Relaxed structures from a DFT study of RhH(PF3)4 adsorbed on Al/Rh-terminated RhAl(110) precovered with 1.7 CH3CH(CH2)CH3 per nm²

They can include metastable forms and reference structures, such as a clean host or a free molecule. Learned potentials proposed many of the starting structures, and made any amorphous part.

A slab (Al56C12F12H28P4Rh57), relaxed in rev-vdW-DF2 with the first 56 atoms held:
169
Lattice="14.6469 0 0 -4.8823 12.0831 0 0 0 27.5" pbc="T T F"
Al 3.662 0 6
Al 10.985 0 6
Rh 1.221 0.863 6
Rh 8.544 0.863 6
Al 6.103 1.726 6
Al 13.426 1.726 6
Rh 3.662 2.589 6
Rh 10.985 2.589 6
Al 1.221 3.452 6
Al 8.544 3.452 6
Rh -1.221 4.315 6
Rh 6.103 4.315 6
Al 3.662 5.178 6
Al 10.985 5.178 6
Rh 1.221 6.042 6
Rh 8.544 6.042 6
Al -1.221 6.905 6
Al 6.103 6.905 6
Rh 3.662 7.768 6
Rh 10.985 7.768 6
Al 1.221 8.631 6
Al 8.544 8.631 6
Rh -1.221 9.494 6
Rh 6.103 9.494 6
Al -3.662 10.357 6
Al 3.662 10.357 6
Rh 1.221 11.22 6
Rh 8.544 11.22 6
Al 0 0 8.114
Al 7.323 0 8.114
Rh 4.882 0.863 8.114
Rh 12.206 0.863 8.114
Al 2.441 1.726 8.114
Al 9.765 1.726 8.114
Rh 0 2.589 8.114
Rh 7.323 2.589 8.114
Al 4.882 3.452 8.114
Al 12.206 3.452 8.114
Rh 2.441 4.315 8.114
Rh 9.765 4.315 8.114
Al 0 5.178 8.114
Al 7.323 5.178 8.114
Rh -2.441 6.042 8.114
Rh 4.882 6.042 8.114
Al 2.441 6.905 8.114
Al 9.765 6.905 8.114
Rh 0 7.768 8.114
Rh 7.323 7.768 8.114
Al -2.441 8.631 8.114
Al 4.882 8.631 8.114
Rh 2.441 9.494 8.114
Rh 9.765 9.494 8.114
Al 0 10.357 8.114
Al 7.323 10.357 8.114
Rh -2.441 11.22 8.114
Rh 4.882 11.22 8.114
Rh 1.238 0.839 10.175
Rh 8.55 0.852 10.189
Al 6.1 1.726 10.239
Rh 3.66 2.587 10.184
Rh 11.002 2.581 10.188
Al 1.218 3.446 10.235
Al 8.544 3.455 10.241
Rh -1.235 4.337 10.178
Rh 6.102 4.315 10.183
Al 3.66 5.176 10.239
Rh 1.222 6.034 10.176
Rh 8.545 6.041 10.186
Al 6.098 6.905 10.238
Rh 3.658 7.771 10.18
Rh 11.002 7.752 10.183
Al 1.217 8.628 10.234
Al 8.551 8.632 10.24
Rh -1.232 9.51 10.176
Rh 6.095 9.505 10.187
Al 3.653 10.353 10.247
Rh 1.217 11.221 10.182
Rh 8.541 11.239 10.183
Al 3.66 0 10.266
Al 10.989 0.007 10.259
Al 13.433 1.734 10.257
Al 10.986 5.179 10.265
Al -1.218 6.907 10.26
Al -3.663 10.353 10.258
Rh 0.003 2.603 12.233
Rh 7.316 2.584 12.243
Rh 4.874 6.039 12.249
Rh 0.012 7.78 12.234
Rh 7.309 7.768 12.245
Rh 4.888 0.873 12.252
Rh 2.438 4.316 12.251
Rh 9.755 4.322 12.265
Rh 2.428 9.489 12.252
Rh 9.761 9.505 12.255
Al 7.347 10.351 12.336
Rh 4.878 11.214 12.272
Al -0.005 0.039 12.367
Rh 12.15 0.857 12.387
Al 2.429 1.724 12.401
Al 9.753 1.755 12.351
Al 4.874 3.458 12.423
Al 12.227 3.461 12.386
Al -0.009 5.182 12.383
Al 7.302 5.181 12.402
Rh 12.184 6.058 12.387
Al 2.438 6.892 12.402
Al 9.761 6.926 12.373
Al -2.426 8.638 12.372
Al 4.867 8.614 12.406
Al -0.017 10.354 12.385
Rh -2.463 11.233 12.382
Al 2.424 12.079 12.408
H 5.261 11.42 14.239
H 9.879 4.465 14.4
H 9.846 9.802 14.415
C 12.075 0.399 14.542
C -2.287 5.872 14.577
C -2.219 11.038 14.565
H -1.612 6.702 14.829
H -1.718 10.087 14.829
H -1.497 11.833 14.808
H 8.055 11.856 14.819
H -1.747 4.949 14.855
H 12.248 1.383 15.001
H 0.856 0.005 15.14
H 9.658 1.65 15.133
H 10.465 6.806 15.079
C 5.897 11.852 15.089
H 3.106 5.745 15.266
C 10.259 4.697 15.43
C 11.096 5.968 15.439
C 10.273 9.979 15.437
H 6.765 9.88 15.45
C -3.454 11.192 15.461
H 10.824 9.065 15.717
C 9.886 0.79 15.786
F 2.676 2.671 15.768
F 0.606 3.832 15.839
H 10.855 3.828 15.755
F 6.034 4.644 15.802
F 0.638 7.714 15.798
F 5.985 7.018 15.87
F 2.7 8.889 15.869
C 6.187 10.65 15.988
H 8.927 0.344 16.092
H 9.369 4.774 16.075
H 9.417 10.089 16.121
H 5.254 10.185 16.344
P 1.999 3.843 16.585
P 5.311 5.796 16.607
P 1.993 7.683 16.609
H 10.391 1.18 16.685
Rh 3.095 5.76 16.888
C 11.507 6.295 16.887
H -2.572 7.237 16.934
H 6.776 10.966 16.865
C -2.991 11.438 16.91
H 2.546 0.235 16.973
H 12.146 5.495 17.295
H -2.427 10.568 17.286
H 10.624 6.393 17.539
H -3.85 11.602 17.579
F 1.563 2.998 17.854
F 6.244 5.777 17.888
F 1.496 8.476 17.887
P 3.09 5.755 19.142
F 3.799 4.576 19.903
F 1.714 5.73 19.903
F 3.756 6.959 19.906

A slab (Al56C12F12H28P4Rh57), relaxed in rev-vdW-DF2 with the first 56 atoms held:
169
Lattice="14.6469 0 0 -4.8823 12.0831 0 0 0 27.5" pbc="T T F"
Al 3.662 0 6
Al 10.985 0 6
Rh 1.221 0.863 6
Rh 8.544 0.863 6
Al 6.103 1.726 6
Al 13.426 1.726 6
Rh 3.662 2.589 6
Rh 10.985 2.589 6
Al 1.221 3.452 6
Al 8.544 3.452 6
Rh -1.221 4.315 6
Rh 6.103 4.315 6
Al 3.662 5.178 6
Al 10.985 5.178 6
Rh 1.221 6.042 6
Rh 8.544 6.042 6
Al -1.221 6.905 6
Al 6.103 6.905 6
Rh 3.662 7.768 6
Rh 10.985 7.768 6
Al 1.221 8.631 6
Al 8.544 8.631 6
Rh -1.221 9.494 6
Rh 6.103 9.494 6
Al -3.662 10.357 6
Al 3.662 10.357 6
Rh 1.221 11.22 6
Rh 8.544 11.22 6
Al 0 0 8.114
Al 7.323 0 8.114
Rh 4.882 0.863 8.114
Rh 12.206 0.863 8.114
Al 2.441 1.726 8.114
Al 9.765 1.726 8.114
Rh 0 2.589 8.114
Rh 7.323 2.589 8.114
Al 4.882 3.452 8.114
Al 12.206 3.452 8.114
Rh 2.441 4.315 8.114
Rh 9.765 4.315 8.114
Al 0 5.178 8.114
Al 7.323 5.178 8.114
Rh -2.441 6.042 8.114
Rh 4.882 6.042 8.114
Al 2.441 6.905 8.114
Al 9.765 6.905 8.114
Rh 0 7.768 8.114
Rh 7.323 7.768 8.114
Al -2.441 8.631 8.114
Al 4.882 8.631 8.114
Rh 2.441 9.494 8.114
Rh 9.765 9.494 8.114
Al 0 10.357 8.114
Al 7.323 10.357 8.114
Rh -2.441 11.22 8.114
Rh 4.882 11.22 8.114
Rh 1.22 0.866 10.173
Rh 8.53 0.88 10.175
Rh 3.667 2.582 10.188
Rh 10.986 2.588 10.194
Rh -1.206 4.298 10.178
Rh 6.117 4.292 10.176
Al 3.667 5.181 10.237
Al 10.99 5.184 10.244
Rh 1.225 6.031 10.178
Rh 8.55 6.032 10.188
Al -1.216 6.908 10.232
Al 6.1 6.899 10.234
Rh 3.656 7.774 10.176
Rh 10.983 7.777 10.179
Al 1.218 8.63 10.239
Al 8.541 8.626 10.242
Rh -1.234 9.516 10.178
Rh 6.107 9.487 10.178
Al 3.659 10.357 10.235
Rh 1.212 11.231 10.189
Rh 8.541 11.227 10.187
Al 6.098 12.077 10.244
Al 3.662 0.003 10.263
Al 6.104 1.726 10.275
Al 13.426 1.724 10.259
Al 1.226 3.454 10.258
Al 8.545 3.454 10.265
Al -3.665 10.358 10.256
Rh 2.46 4.32 12.246
Rh 4.886 6.048 12.233
Rh -2.428 6.06 12.236
Rh 0.003 7.761 12.237
Rh 7.316 7.751 12.247
Rh 2.435 9.501 12.246
Rh 9.748 9.493 12.246
Rh 4.873 11.203 12.235
Rh 4.877 0.862 12.281
Rh 12.198 0.863 12.271
Rh 9.779 4.314 12.271
Al 0.013 0.016 12.356
Al 2.422 1.716 12.358
Al 9.741 1.696 12.37
Rh 0.01 2.593 12.369
Rh 7.34 2.597 12.384
Al 4.902 3.476 12.397
Al 12.235 3.483 12.367
Al -0.001 5.188 12.397
Al 7.304 5.173 12.398
Al 2.443 6.911 12.412
Al 9.768 6.915 12.4
Al -2.421 8.633 12.396
Al 4.872 8.622 12.416
Al -0.012 10.326 12.395
Al 7.31 10.335 12.395
Rh -2.461 11.217 12.365
Al 2.456 12.078 12.395
H 4.637 0.64 14.424
H 12.353 1.123 14.426
H 9.714 4.104 14.398
C 7.369 2.493 14.586
C 0.123 2.663 14.561
C -2.633 11.156 14.557
H 6.765 1.606 14.821
H 0.758 3.535 14.783
H -3.244 10.265 14.771
H 9.351 1.654 14.891
H 0.695 1.784 14.909
H -3.242 12.016 14.888
H 6.793 3.36 14.954
H 12.821 3.534 14.956
H -0.679 10.333 15.019
H 4.521 8.353 15.317
C 4.27 0.357 15.445
C 12.709 1.439 15.441
C 8.688 2.415 15.363
C 13.481 2.75 15.386
C 9.439 3.738 15.424
C -1.362 11.115 15.412
H 13.342 0.62 15.823
H 3.617 1.179 15.785
F 4.535 5.229 15.847
F 6.728 6.138 15.819
F 7.244 9.967 15.822
F 5.308 11.338 15.758
H 8.821 4.527 15.88
F 1.482 7.697 15.868
F 1.899 10.037 15.921
H 10.382 3.658 15.987
H 5.152 0.315 16.101
H 11.813 1.512 16.077
P 5.379 6.314 16.622
P 5.874 10.126 16.596
P 2.369 8.727 16.669
H 7.927 0.927 16.775
C 8.407 1.917 16.792
C -0.822 3.201 16.817
H -0.314 4.177 16.811
C -1.734 10.704 16.849
Rh 4.553 8.364 16.936
H -2.224 9.719 16.862
H -0.152 2.471 17.301
H 7.732 2.614 17.317
H -2.431 11.435 17.291
H 9.337 1.838 17.379
H 12.918 3.289 17.436
H -0.842 10.653 17.491
F 6.422 10.952 17.833
F 5.764 5.432 17.881
F 1.442 8.868 17.947
P 4.601 8.366 19.185
F 5.982 8.194 19.918
F 3.784 7.274 19.968
F 4.088 9.639 19.953

A slab (Al56C12F12H28P4Rh57), relaxed in rev-vdW-DF2 with the first 56 atoms held:
169
Lattice="14.6469 0 0 -4.8823 12.0831 0 0 0 27.5" pbc="T T F"
Al 3.662 0 6
Al 10.985 0 6
Rh 1.221 0.863 6
Rh 8.544 0.863 6
Al 6.103 1.726 6
Al 13.426 1.726 6
Rh 3.662 2.589 6
Rh 10.985 2.589 6
Al 1.221 3.452 6
Al 8.544 3.452 6
Rh -1.221 4.315 6
Rh 6.103 4.315 6
Al 3.662 5.178 6
Al 10.985 5.178 6
Rh 1.221 6.042 6
Rh 8.544 6.042 6
Al -1.221 6.905 6
Al 6.103 6.905 6
Rh 3.662 7.768 6
Rh 10.985 7.768 6
Al 1.221 8.631 6
Al 8.544 8.631 6
Rh -1.221 9.494 6
Rh 6.103 9.494 6
Al -3.662 10.357 6
Al 3.662 10.357 6
Rh 1.221 11.22 6
Rh 8.544 11.22 6
Al 0 0 8.114
Al 7.323 0 8.114
Rh 4.882 0.863 8.114
Rh 12.206 0.863 8.114
Al 2.441 1.726 8.114
Al 9.765 1.726 8.114
Rh 0 2.589 8.114
Rh 7.323 2.589 8.114
Al 4.882 3.452 8.114
Al 12.206 3.452 8.114
Rh 2.441 4.315 8.114
Rh 9.765 4.315 8.114
Al 0 5.178 8.114
Al 7.323 5.178 8.114
Rh -2.441 6.042 8.114
Rh 4.882 6.042 8.114
Al 2.441 6.905 8.114
Al 9.765 6.905 8.114
Rh 0 7.768 8.114
Rh 7.323 7.768 8.114
Al -2.441 8.631 8.114
Al 4.882 8.631 8.114
Rh 2.441 9.494 8.114
Rh 9.765 9.494 8.114
Al 0 10.357 8.114
Al 7.323 10.357 8.114
Rh -2.441 11.22 8.114
Rh 4.882 11.22 8.114
Rh 1.232 0.843 10.179
Rh 8.565 0.834 10.175
Al 6.109 1.73 10.241
Al 13.429 1.731 10.237
Rh 3.667 2.584 10.189
Rh 10.986 2.585 10.183
Al 1.217 3.447 10.239
Al 8.543 3.446 10.231
Rh -1.227 4.323 10.178
Rh 6.086 4.34 10.174
Al 10.983 5.178 10.24
Rh 1.226 6.032 10.178
Rh 8.54 6.044 10.184
Al -1.221 6.907 10.232
Rh 3.67 7.753 10.184
Rh 10.983 7.774 10.18
Al 1.218 8.628 10.239
Al 8.544 8.63 10.242
Rh -1.236 9.514 10.175
Rh 6.098 9.508 10.184
Rh 1.217 11.226 10.192
Rh 8.547 11.221 10.181
Al 3.661 0.004 10.269
Al 10.987 0.002 10.265
Al 3.661 5.178 10.266
Al 6.104 6.911 10.26
Al -3.661 10.358 10.261
Al 3.659 10.35 10.262
Rh 12.219 0.875 12.25
Rh -0.005 2.592 12.238
Rh 7.333 2.599 12.22
Rh 9.758 4.312 12.245
Rh -2.441 6.049 12.244
Rh -0.008 7.753 12.231
Rh 9.763 9.496 12.25
Rh 4.891 0.871 12.276
Rh 2.434 4.296 12.251
Rh 7.328 7.775 12.261
Rh 2.422 9.49 12.261
Al 0.012 0.018 12.4
Al 7.349 0.026 12.37
Al 2.414 1.716 12.399
Al 9.754 1.725 12.406
Al 4.904 3.474 12.38
Al 12.202 3.468 12.41
Al -0.009 5.17 12.41
Al 7.313 5.157 12.386
Rh 4.884 6.071 12.383
Al 2.432 6.892 12.38
Al 9.777 6.889 12.391
Al -2.428 8.631 12.396
Al 4.877 8.638 12.361
Al -0.025 10.334 12.371
Al 7.321 10.369 12.372
Rh -2.436 11.214 12.385
Rh 4.875 11.211 12.385
H 4.793 0.636 14.398
H 7.209 7.607 14.386
H 2.551 9.648 14.414
C 4.982 5.86 14.575
C -2.533 11.23 14.589
C 4.955 11.183 14.587
H 4.421 4.942 14.805
H 7.013 5.12 14.844
H -3.177 10.372 14.834
H 5.598 12.041 14.832
H 1.789 0.045 14.905
H 5.513 10.285 14.907
H 4.369 6.693 14.958
H -0.602 10.333 15.019
H 3.008 12.059 14.987
H -0.745 4.365 15.307
C 6.311 5.837 15.334
C 4.437 0.361 15.426
C 6.993 7.196 15.409
C 2.88 9.958 15.44
C -1.246 11.147 15.417
C 3.663 11.265 15.408
H 3.822 1.205 15.782
F 11.881 2.051 15.786
F 1.824 6.121 15.774
F -1.755 7.351 15.786
H 3.499 9.135 15.837
F 2.329 3.798 15.87
F 11.081 5.815 15.861
H 7.957 7.151 15.939
H 6.346 7.936 15.911
F 14.108 1.242 15.955
H 5.338 0.292 16.055
H 1.967 10.032 16.052
P 13.178 2.312 16.65
P 1.411 4.848 16.616
P -2.199 6.076 16.607
H 5.657 4.278 16.722
C 6.08 5.294 16.755
C 4.005 11.693 16.847
H 9.397 0.585 16.856
Rh -0.751 4.405 16.926
H -2.144 9.811 16.902
C -1.601 10.767 16.867
H 7.022 5.256 17.325
H 5.373 5.937 17.304
H 4.675 10.956 17.32
H -2.243 11.54 17.321
H -0.695 10.671 17.486
H 3.097 11.773 17.466
F 12.772 1.454 17.918
F 2.351 5.104 17.866
F 11.861 6.831 17.872
P -0.754 4.441 19.177
F 12.542 4.196 19.943
F -0.3 5.752 19.917
F 0.145 3.411 19.956
